Relaxed structures: Amm2 KNbO3(100) on Pbam PbZrO3(001)

4 cells of KNbO3(100) on 1 of PbZrO3(001), with [010] along [100]; the film is strained by +3.5% and +3.5% in the plane and −1.8% along its normal. The learned potential PET-MAD placed the film on the substrate, for up to three pairs of terminations. DFT then relaxed up to 6 Å on each side of the interface, with the rest of the substrate held and the rest of the film rigid, and the same atoms of each slab alone.

The interface (20 K, 20 Nb, 132 O, 24 Pb and 24 Zr atoms), relaxed in r2SCAN+rVV10:
220
Lattice="5.8805 0 0 0 11.8044 0 0 0 57.6" pbc="T T F"
Pb 0.816 1.592 6.562
Pb 3.758 4.315 6.561
Pb 1.85 7.668 6.904
O 4.185 7.847 6.866
O 1.24 9.854 6.865
Pb 4.792 10.034 6.899
O 4.606 2.264 7.029
O 1.671 3.641 7.028
O 0.28 0.316 8.455
O 3.228 5.578 8.461
O 0.258 6.092 8.697
O 3.192 11.617 8.693
Zr 4.489 7.271 8.831
Zr 1.544 10.436 8.83
Zr 4.364 1.495 8.966
Zr 1.427 4.406 8.965
O 2.529 8.52 8.971
O 5.467 9.186 8.97
O 2.973 2.888 9.472
O 0.034 3.013 9.47
O 4.12 7.146 10.895
O 1.182 10.557 10.894
O 4.71 1.018 10.974
Pb 1.242 1.542 10.953
Pb 4.179 4.365 10.953
O 1.774 4.884 10.976
Pb 1.685 7.46 10.963
Pb 4.629 10.252 10.965
O 0.182 2.816 12.737
O 3.122 3.086 12.737
O 2.759 8.718 12.737
O 5.699 8.989 12.737
Zr 4.36 1.469 13.002
Zr 1.42 4.433 13.002
Zr 4.46 7.371 13.002
Zr 1.52 10.335 13.002
O 2.94 0 13.182
O 0 5.902 13.182
O 0 0 13.389
O 2.94 5.902 13.389
Pb 1.189 1.45 15.047
O 4.562 1.858 15.047
O 1.622 4.045 15.047
Pb 4.129 4.452 15.047
Pb 1.752 7.352 15.047
O 4.259 7.76 15.047
O 1.319 9.947 15.047
Pb 4.692 10.354 15.047
O 0 0 16.705
O 2.94 5.902 16.705
O 2.94 0 16.912
O 0 5.902 16.912
Zr 4.36 1.469 17.092
Zr 1.42 4.433 17.092
Zr 4.46 7.371 17.092
Zr 1.52 10.335 17.092
O 0.182 2.816 17.358
O 3.122 3.086 17.358
O 2.759 8.718 17.358
O 5.699 8.989 17.358
O 4.705 1.11 19.144
Pb 1.231 1.52 19.144
Pb 4.172 4.382 19.144
O 1.764 4.792 19.144
O 4.116 7.013 19.144
Pb 1.709 7.422 19.144
Pb 4.649 10.284 19.144
O 1.176 10.694 19.144
O 0.182 2.816 20.93
O 3.122 3.086 20.93
O 2.759 8.718 20.93
O 5.699 8.989 20.93
Zr 4.36 1.469 21.195
Zr 1.42 4.433 21.195
Zr 4.46 7.371 21.195
Zr 1.52 10.335 21.195
O 2.94 0 21.375
O 0 5.902 21.375
O 0 0 21.582
O 2.94 5.902 21.582
Pb 1.189 1.45 23.24
O 4.562 1.858 23.24
O 1.622 4.045 23.24
Pb 4.129 4.452 23.24
Pb 1.752 7.352 23.24
O 4.259 7.76 23.24
O 1.319 9.947 23.24
Pb 4.692 10.354 23.24
O 0 0 24.898
O 2.94 5.902 24.898
O 2.943 0.004 25.062
O 5.876 5.905 25.059
Zr 4.368 1.467 25.25
Zr 1.417 4.464 25.306
Zr 4.451 7.37 25.251
Zr 1.522 10.364 25.307
O 0.162 2.837 25.591
O 3.095 3.051 25.583
O 2.783 8.742 25.595
O 5.727 8.953 25.586
O 4.631 1.081 27.301
O 4.196 6.98 27.301
Pb 4.189 4.296 27.41
O 1.71 4.707 27.378
Pb 4.628 10.196 27.41
O 1.233 10.615 27.378
Pb 1.337 1.744 27.459
Pb 1.597 7.648 27.472
O 0.068 2.914 29.128
O 2.878 8.818 29.125
Zr 4.422 1.373 29.205
O 3.073 2.986 29.156
Zr 4.399 7.274 29.204
O 5.753 8.889 29.15
Zr 1.475 4.55 29.444
Zr 1.464 10.459 29.444
O 5.853 5.895 29.596
O 2.972 11.796 29.595
O 3.003 5.897 29.758
O 5.82 11.8 29.764
K 4.449 4.162 31.321
K 4.372 10.061 31.321
O 1.484 4.096 31.547
O 1.461 9.997 31.546
O 0.02 2.506 33.343
O 3.002 2.531 33.345
Nb 1.532 3.686 33.316
O 2.923 8.408 33.342
O 5.821 8.436 33.345
Nb 1.411 9.59 33.315
O 5.694 5.606 33.358
O 3.129 11.505 33.359
O 2.975 5.521 33.454
O 5.849 11.425 33.452
Nb 4.505 0.875 33.572
Nb 4.316 6.778 33.573
K 1.527 0.85 35.338
K 1.418 6.754 35.336
O 4.431 1.106 35.419
K 4.439 3.852 35.36
O 1.459 4.001 35.393
O 4.39 7.01 35.42
K 4.389 9.754 35.36
O 1.483 9.904 35.393
Nb 4.418 0.742 37.354
O 0.064 2.484 37.355
O 2.871 2.484 37.353
Nb 1.477 3.693 37.354
O 3.004 5.435 37.355
O 5.811 5.435 37.353
Nb 4.418 6.644 37.354
O 0.064 8.386 37.355
O 2.871 8.386 37.353
Nb 1.477 9.595 37.354
O 3.004 11.337 37.355
O 5.811 11.337 37.353
K 1.471 0.857 39.299
O 4.4 1.072 39.3
K 4.412 3.808 39.299
O 1.46 4.023 39.3
K 1.471 6.759 39.299
O 4.4 6.974 39.3
K 4.412 9.71 39.299
O 1.46 9.926 39.3
Nb 4.418 0.742 41.246
O 0.064 2.484 41.247
O 2.871 2.484 41.245
Nb 1.477 3.693 41.246
O 3.004 5.435 41.247
O 5.811 5.435 41.245
Nb 4.418 6.644 41.246
O 0.064 8.386 41.247
O 2.871 8.386 41.245
Nb 1.477 9.595 41.246
O 3.004 11.337 41.247
O 5.811 11.337 41.245
K 1.471 0.857 43.191
O 4.4 1.072 43.192
K 4.412 3.808 43.191
O 1.46 4.023 43.192
K 1.471 6.759 43.191
O 4.4 6.974 43.192
K 4.412 9.71 43.191
O 1.46 9.926 43.192
Nb 4.418 0.742 45.138
O 0.064 2.484 45.139
O 2.871 2.484 45.137
Nb 1.477 3.693 45.138
O 3.004 5.435 45.139
O 5.811 5.435 45.137
Nb 4.418 6.644 45.138
O 0.064 8.386 45.139
O 2.871 8.386 45.137
Nb 1.477 9.595 45.138
O 3.004 11.337 45.139
O 5.811 11.337 45.137
K 1.476 0.903 47.128
O 4.41 1.06 47.076
O 1.469 4.052 47.074
K 1.476 6.805 47.128
O 4.41 6.962 47.076
O 1.469 9.955 47.074
K 4.412 3.814 47.156
K 4.412 9.716 47.156
Nb 1.469 3.841 48.917
Nb 1.469 9.744 48.917
O 0.12 2.612 49.143
O 2.821 2.614 49.143
O 0.12 8.514 49.143
O 2.821 8.516 49.143
Nb 4.411 0.742 49.246
O 0.041 5.45 49.181
O 2.901 5.453 49.183
Nb 4.411 6.644 49.246
O 0.041 11.353 49.181
O 2.901 11.355 49.183
K 1.472 1.04 51.037
O 4.412 1.127 50.966
K 1.472 6.942 51.037
O 4.412 7.03 50.966

The strained slab of Amm2 KNbO3(100) alone (20 K, 20 Nb and 60 O atoms), relaxed in r2SCAN+rVV10:
100
Lattice="5.8805 0 0 0 11.8044 0 0 0 33.6" pbc="T T F"
K 4.769 3.724 6.887
K 4.149 10.123 6.996
O 1.681 3.998 7.295
O 1.514 10.256 7.455
O 4.228 0.815 7.561
O 5.098 6.027 8.105
Nb 1.888 3.789 9.037
O 2.724 8.388 9.004
O 5.51 8.544 8.973
O 0.276 2.539 9.15
Nb 1.126 9.621 9.057
Nb 4.9 1.146 9.168
O 3.31 2.663 9.236
Nb 4.051 6.947 9.195
O 2.734 5.564 9.337
O 0.014 11.352 9.396
O 4.294 0.987 11.073
O 1.404 4.055 11.127
K 1.355 6.786 11.149
O 4.516 6.913 11.05
K 4.343 9.804 11.143
O 1.558 9.906 11.067
K 1.598 0.898 11.156
K 4.517 3.886 11.187
Nb 4.418 0.755 13.031
O 0.064 2.497 13.032
O 2.871 2.497 13.03
Nb 1.478 3.706 13.031
O 3.004 5.448 13.032
O 5.811 5.448 13.03
Nb 4.418 6.657 13.031
O 0.064 8.399 13.032
O 2.871 8.399 13.03
Nb 1.478 9.608 13.031
O 3.004 11.35 13.032
O 5.811 11.35 13.03
K 1.472 0.87 14.976
O 4.4 1.085 14.977
K 4.412 3.821 14.976
O 1.46 4.037 14.977
K 1.472 6.772 14.976
O 4.4 6.988 14.977
K 4.412 9.723 14.976
O 1.46 9.939 14.977
Nb 4.418 0.755 16.923
O 0.064 2.497 16.924
O 2.871 2.497 16.922
Nb 1.478 3.706 16.923
O 3.004 5.448 16.924
O 5.811 5.448 16.922
Nb 4.418 6.657 16.923
O 0.064 8.399 16.924
O 2.871 8.399 16.922
Nb 1.478 9.608 16.923
O 3.004 11.35 16.924
O 5.811 11.35 16.922
K 1.472 0.87 18.868
O 4.4 1.085 18.869
K 4.412 3.821 18.868
O 1.46 4.037 18.869
K 1.472 6.772 18.868
O 4.4 6.988 18.869
K 4.412 9.723 18.868
O 1.46 9.939 18.869
Nb 4.418 0.755 20.815
O 0.064 2.497 20.816
O 2.871 2.497 20.814
Nb 1.478 3.706 20.815
O 3.004 5.448 20.816
O 5.811 5.448 20.814
Nb 4.418 6.657 20.815
O 0.064 8.399 20.816
O 2.871 8.399 20.814
Nb 1.478 9.608 20.815
O 3.004 11.35 20.816
O 5.811 11.35 20.814
K 1.476 0.916 22.805
O 4.41 1.073 22.752
K 4.412 3.827 22.833
O 1.47 4.066 22.75
K 1.476 6.818 22.805
O 4.41 6.975 22.752
K 4.412 9.729 22.833
O 1.47 9.968 22.75
Nb 1.47 3.855 24.594
Nb 1.47 9.757 24.594
O 0.121 2.625 24.819
O 2.821 2.627 24.82
O 0.121 8.527 24.819
O 2.821 8.529 24.82
Nb 4.411 0.755 24.923
O 0.042 5.464 24.858
O 2.901 5.466 24.86
Nb 4.411 6.658 24.923
O 0.042 11.366 24.858
O 2.901 11.369 24.86
O 4.413 1.141 26.643
O 4.413 7.043 26.643
K 1.472 1.053 26.714
K 1.472 6.955 26.714

The interface (20 K, 20 Nb, 132 O, 24 Pb and 24 Zr atoms), relaxed in r2SCAN+rVV10:
220
Lattice="5.8805 0 0 0 11.8044 0 0 0 57.6" pbc="T T F"
Pb 1.123 1.361 6.672
Pb 4.069 4.543 6.68
Pb 1.805 7.257 6.688
Pb 4.75 10.448 6.687
O 4.814 0.945 6.811
O 1.878 4.953 6.812
O 3.997 6.843 6.813
O 1.06 10.867 6.812
O 0.334 2.697 8.492
O 3.272 3.201 8.491
O 2.614 8.608 8.492
O 5.556 9.095 8.487
Zr 4.384 1.483 8.777
Zr 1.443 4.419 8.778
O 5.875 5.896 8.845
Zr 4.435 7.383 8.777
Zr 1.496 10.324 8.777
O 2.944 11.802 8.848
O 2.935 5.903 9.316
O 5.878 11.8 9.317
O 4.551 1.85 10.84
O 1.608 4.05 10.84
O 4.275 7.749 10.84
O 1.337 9.956 10.84
Pb 1.174 1.439 10.852
Pb 4.113 4.468 10.853
Pb 1.763 7.347 10.854
Pb 4.701 10.369 10.855
O 0 0 12.504
O 2.94 5.902 12.504
O 2.94 0 12.711
O 0 5.902 12.711
Zr 4.36 1.469 12.892
Zr 1.42 4.433 12.892
Zr 4.46 7.371 12.892
Zr 1.52 10.335 12.892
O 0.182 2.816 13.157
O 3.122 3.086 13.157
O 2.759 8.718 13.157
O 5.699 8.989 13.157
O 4.705 1.11 14.943
Pb 1.231 1.52 14.943
Pb 4.172 4.382 14.943
O 1.764 4.792 14.943
O 4.116 7.013 14.943
Pb 1.709 7.422 14.943
Pb 4.649 10.284 14.943
O 1.176 10.694 14.943
O 0.182 2.816 16.729
O 3.122 3.086 16.729
O 2.759 8.718 16.729
O 5.699 8.989 16.729
Zr 4.36 1.469 16.994
Zr 1.42 4.433 16.994
Zr 4.46 7.371 16.994
Zr 1.52 10.335 16.994
O 2.94 0 17.175
O 0 5.902 17.175
O 0 0 17.382
O 2.94 5.902 17.382
Pb 1.189 1.45 19.039
O 4.562 1.858 19.039
O 1.622 4.045 19.039
Pb 4.129 4.452 19.039
Pb 1.752 7.352 19.039
O 4.259 7.76 19.039
O 1.319 9.947 19.039
Pb 4.692 10.354 19.039
O 0 0 20.697
O 2.94 5.902 20.697
O 2.94 0 20.904
O 0 5.902 20.904
Zr 4.36 1.469 21.085
Zr 1.42 4.433 21.085
Zr 4.46 7.371 21.085
Zr 1.52 10.335 21.085
O 0.182 2.816 21.35
O 3.122 3.086 21.35
O 2.759 8.718 21.35
O 5.699 8.989 21.35
O 4.705 1.11 23.136
Pb 1.231 1.52 23.136
Pb 4.172 4.382 23.136
O 1.764 4.792 23.136
O 4.116 7.013 23.136
Pb 1.709 7.422 23.136
Pb 4.649 10.284 23.136
O 1.176 10.694 23.136
O 0.153 2.82 24.898
O 3.08 3.045 24.866
O 2.789 8.723 24.895
O 5.742 8.946 24.867
Zr 1.433 4.419 25.149
Zr 1.508 10.322 25.149
Zr 4.359 1.5 25.202
Zr 4.461 7.403 25.202
O 5.856 5.867 25.39
O 2.965 11.77 25.386
O 2.938 5.875 25.625
O 0.001 11.775 25.626
O 1.501 4.015 27.196
O 1.445 9.917 27.196
Pb 1.184 1.345 27.323
O 4.477 1.738 27.274
Pb 1.751 7.244 27.319
O 4.344 7.644 27.274
Pb 4.325 4.708 27.357
Pb 4.498 10.609 27.353
O 2.924 5.874 28.965
O 0.016 11.773 28.964
Zr 1.419 4.313 29.098
O 0.043 5.892 29.099
Zr 1.522 10.214 29.098
O 2.895 11.799 29.104
Zr 4.312 1.597 29.343
Zr 4.506 7.502 29.342
O 0.059 2.862 29.501
O 2.888 8.771 29.511
O 0.05 8.884 29.647
O 2.896 2.987 29.652
K 1.395 1.19 31.221
K 1.546 7.094 31.221
O 4.42 1.135 31.443
O 4.413 7.036 31.442
Nb 4.352 0.722 33.21
O 2.972 5.443 33.243
O 0.074 5.47 33.231
Nb 4.481 6.624 33.209
O 5.862 11.345 33.242
O 2.879 11.372 33.231
O 0.193 2.64 33.26
O 2.912 2.556 33.342
O 0.043 8.459 33.341
O 2.762 8.542 33.261
Nb 1.57 3.813 33.467
Nb 1.385 9.716 33.467
K 4.471 3.787 35.23
K 4.367 9.689 35.233
K 1.451 0.887 35.255
O 4.425 1.036 35.286
O 1.498 4.045 35.313
K 1.504 6.789 35.252
O 4.41 6.939 35.286
O 1.453 9.948 35.313
Nb 4.423 0.728 37.248
O 0.07 2.47 37.249
O 2.877 2.47 37.247
Nb 1.483 3.679 37.248
O 3.01 5.421 37.249
O 5.817 5.421 37.247
Nb 4.423 6.63 37.248
O 0.07 8.373 37.249
O 2.877 8.373 37.247
Nb 1.483 9.582 37.248
O 3.01 11.324 37.249
O 5.817 11.324 37.247
K 1.477 0.843 39.193
O 4.406 1.059 39.194
K 4.418 3.794 39.193
O 1.466 4.01 39.194
K 1.477 6.745 39.193
O 4.406 6.961 39.194
K 4.418 9.696 39.193
O 1.466 9.912 39.194
Nb 4.423 0.728 41.14
O 0.07 2.47 41.141
O 2.877 2.47 41.139
Nb 1.483 3.679 41.14
O 3.01 5.421 41.141
O 5.817 5.421 41.139
Nb 4.423 6.63 41.14
O 0.07 8.373 41.141
O 2.877 8.373 41.139
Nb 1.483 9.582 41.14
O 3.01 11.324 41.141
O 5.817 11.324 41.139
K 1.477 0.843 43.085
O 4.406 1.059 43.086
K 4.418 3.794 43.085
O 1.466 4.01 43.086
K 1.477 6.745 43.085
O 4.406 6.961 43.086
K 4.418 9.696 43.085
O 1.466 9.912 43.086
Nb 4.423 0.728 45.032
O 0.07 2.47 45.033
O 2.877 2.47 45.031
Nb 1.483 3.679 45.032
O 3.01 5.421 45.033
O 5.817 5.421 45.031
Nb 4.423 6.63 45.032
O 0.07 8.373 45.033
O 2.877 8.373 45.031
Nb 1.483 9.582 45.032
O 3.01 11.324 45.033
O 5.817 11.324 45.031
K 1.478 0.849 47.05
O 4.415 1.088 46.968
K 4.422 3.841 47.022
O 1.476 3.997 46.969
K 1.478 6.751 47.05
O 4.415 6.99 46.968
K 4.422 9.743 47.022
O 1.476 9.899 46.969
Nb 4.416 0.877 48.811
Nb 4.416 6.779 48.811
O 3.067 5.549 49.036
O 5.767 5.551 49.037
O 3.067 11.451 49.036
O 5.767 11.453 49.037
O 2.988 2.486 49.075
O 5.847 2.489 49.077
Nb 1.477 3.68 49.14
O 2.988 8.388 49.075
O 5.847 8.391 49.077
Nb 1.477 9.582 49.14
K 4.418 3.977 50.931
O 1.478 4.065 50.86
K 4.418 9.879 50.931
O 1.478 9.967 50.86

The interface (20 K, 20 Nb, 132 O, 24 Pb and 24 Zr atoms), relaxed in r2SCAN+rVV10:
220
Lattice="5.8805 0 0 0 11.8044 0 0 0 60.48" pbc="T T F"
O 0.055 2.835 7.87
O 2.994 3.064 7.872
O 2.888 8.742 7.868
O 5.832 8.959 7.858
O 2.938 0.002 8.145
Zr 4.312 1.585 8.172
Zr 1.372 4.317 8.174
O 5.872 5.895 8.15
Zr 4.505 7.492 8.172
Zr 1.564 10.216 8.175
O 2.937 5.903 8.455
O 0.001 11.802 8.455
Pb 1.255 1.322 9.97
Pb 4.201 4.589 9.967
Pb 1.68 7.224 9.979
Pb 4.617 10.495 9.986
O 4.401 1.775 10.111
O 1.453 4.12 10.113
O 4.426 7.681 10.112
O 1.484 10.019 10.114
O 0.002 0 11.709
O 2.937 5.905 11.706
O 5.878 5.901 12.048
O 2.945 11.802 12.045
Zr 4.368 1.481 12.188
Zr 1.427 4.426 12.187
Zr 4.452 7.381 12.187
Zr 1.513 10.328 12.188
O 0.182 2.816 12.445
O 3.122 3.086 12.445
O 2.759 8.718 12.445
O 5.699 8.989 12.445
O 4.705 1.11 14.231
Pb 1.231 1.52 14.231
Pb 4.172 4.382 14.231
O 1.764 4.792 14.231
O 4.116 7.013 14.231
Pb 1.709 7.422 14.231
Pb 4.649 10.284 14.231
O 1.176 10.694 14.231
O 0.182 2.816 16.017
O 3.122 3.086 16.017
O 2.759 8.718 16.017
O 5.699 8.989 16.017
Zr 4.36 1.469 16.282
Zr 1.42 4.433 16.282
Zr 4.46 7.371 16.282
Zr 1.52 10.335 16.282
O 2.94 0 16.462
O 0 5.902 16.462
O 0 0 16.669
O 2.94 5.902 16.669
Pb 1.189 1.45 18.327
O 4.562 1.858 18.327
O 1.622 4.045 18.327
Pb 4.129 4.452 18.327
Pb 1.752 7.352 18.327
O 4.259 7.76 18.327
O 1.319 9.947 18.327
Pb 4.692 10.354 18.327
O 0 0 19.985
O 2.94 5.902 19.985
O 2.94 0 20.192
O 0 5.902 20.192
Zr 4.36 1.469 20.372
Zr 1.42 4.433 20.372
Zr 4.46 7.371 20.372
Zr 1.52 10.335 20.372
O 0.182 2.816 20.638
O 3.122 3.086 20.638
O 2.759 8.718 20.638
O 5.699 8.989 20.638
O 4.705 1.11 22.424
Pb 1.231 1.52 22.424
Pb 4.172 4.382 22.424
O 1.764 4.792 22.424
O 4.116 7.013 22.424
Pb 1.709 7.422 22.424
Pb 4.649 10.284 22.424
O 1.176 10.694 22.424
O 0.182 2.816 24.21
O 3.122 3.086 24.21
O 2.759 8.718 24.21
O 5.699 8.989 24.21
Zr 4.36 1.469 24.475
Zr 1.42 4.433 24.475
Zr 4.46 7.371 24.475
Zr 1.52 10.335 24.475
O 2.94 0 24.655
O 0 5.902 24.655
O 0 0 24.862
O 2.94 5.902 24.862
Pb 1.161 1.446 26.533
O 4.576 1.853 26.521
O 1.595 4.067 26.529
Pb 4.131 4.463 26.496
Pb 1.781 7.347 26.528
O 4.244 7.758 26.519
O 1.348 9.971 26.529
Pb 4.691 10.369 26.492
O 2.968 5.888 28.084
O 5.848 11.784 28.089
O 2.905 0.008 28.537
O 0.023 5.894 28.529
Zr 4.338 1.488 28.575
Zr 1.492 4.414 28.586
Zr 4.485 7.391 28.571
Zr 1.452 10.313 28.586
O 3.212 3.152 28.8
O 5.62 9.047 28.801
O 0.339 2.681 28.869
O 2.61 8.586 28.872
O 4.763 1.019 30.559
Pb 1.056 1.376 30.648
Pb 4.248 4.634 30.629
O 1.954 4.981 30.568
O 4.07 6.921 30.557
Pb 4.587 10.534 30.638
O 0.992 10.876 30.57
Pb 1.901 7.284 30.657
K 1.346 4.375 33.032
K 1.635 10.282 33.031
O 4.306 4.523 33.148
O 4.57 10.428 33.147
O 2.725 0.159 34.86
O 5.841 2.904 34.904
Nb 4.3 4.105 34.89
O 0.271 6.062 34.858
O 3.031 8.809 34.903
Nb 4.572 10.009 34.89
O 2.831 2.952 34.953
O 0.16 8.855 34.954
O 0.022 0.02 35.068
O 2.973 5.923 35.069
Nb 1.352 1.308 35.169
Nb 1.643 7.211 35.168
K 4.356 1.264 36.934
K 4.525 7.167 36.932
O 1.47 1.51 37.014
K 1.446 4.271 36.969
O 4.452 4.418 36.993
O 1.522 7.412 37.013
K 1.552 10.172 36.97
O 4.423 10.32 36.993
O 5.838 2.897 38.95
O 2.897 5.848 38.95
O 5.838 8.799 38.95
O 2.897 11.75 38.95
Nb 1.504 1.155 38.951
O 3.031 2.897 38.952
Nb 4.444 4.106 38.951
O 0.09 5.848 38.952
Nb 1.504 7.057 38.951
O 3.031 8.799 38.952
Nb 4.444 10.008 38.951
O 0.09 11.75 38.952
K 4.438 1.27 40.896
O 1.486 1.485 40.897
K 1.498 4.221 40.896
O 4.426 4.436 40.897
K 4.438 7.172 40.896
O 1.486 7.388 40.897
K 1.498 10.123 40.896
O 4.426 10.339 40.897
Nb 1.504 1.155 42.843
O 3.031 2.897 42.844
O 5.838 2.897 42.842
Nb 4.444 4.106 42.843
O 0.09 5.848 42.844
O 2.897 5.848 42.842
Nb 1.504 7.057 42.843
O 3.031 8.799 42.844
O 5.838 8.799 42.842
Nb 4.444 10.008 42.843
O 0.09 11.75 42.844
O 2.897 11.75 42.842
K 4.438 1.27 44.788
O 1.486 1.485 44.789
K 1.498 4.221 44.788
O 4.426 4.436 44.789
K 4.438 7.172 44.788
O 1.486 7.388 44.789
K 1.498 10.123 44.788
O 4.426 10.339 44.789
Nb 1.504 1.155 46.735
O 3.031 2.897 46.736
O 5.838 2.897 46.734
Nb 4.444 4.106 46.735
O 0.09 5.848 46.736
O 2.897 5.848 46.734
Nb 1.504 7.057 46.735
O 3.031 8.799 46.736
O 5.838 8.799 46.734
Nb 4.444 10.008 46.735
O 0.09 11.75 46.736
O 2.897 11.75 46.734
K 4.443 1.316 48.725
O 1.496 1.473 48.673
O 4.436 4.465 48.671
K 4.443 7.218 48.725
O 1.496 7.375 48.673
O 4.436 10.368 48.671
K 1.498 4.227 48.753
K 1.498 10.129 48.753
Nb 4.436 4.255 50.514
Nb 4.436 10.157 50.514
O 3.087 3.025 50.739
O 5.788 3.027 50.74
O 3.087 8.927 50.739
O 5.788 8.929 50.74
Nb 1.497 1.155 50.843
O 3.008 5.864 50.778
O 5.868 5.866 50.78
Nb 1.497 7.058 50.843
O 3.008 11.766 50.778
O 5.868 11.769 50.78
O 1.499 1.54 52.563
K 4.439 1.453 52.634
O 1.499 7.443 52.563
K 4.439 7.355 52.634
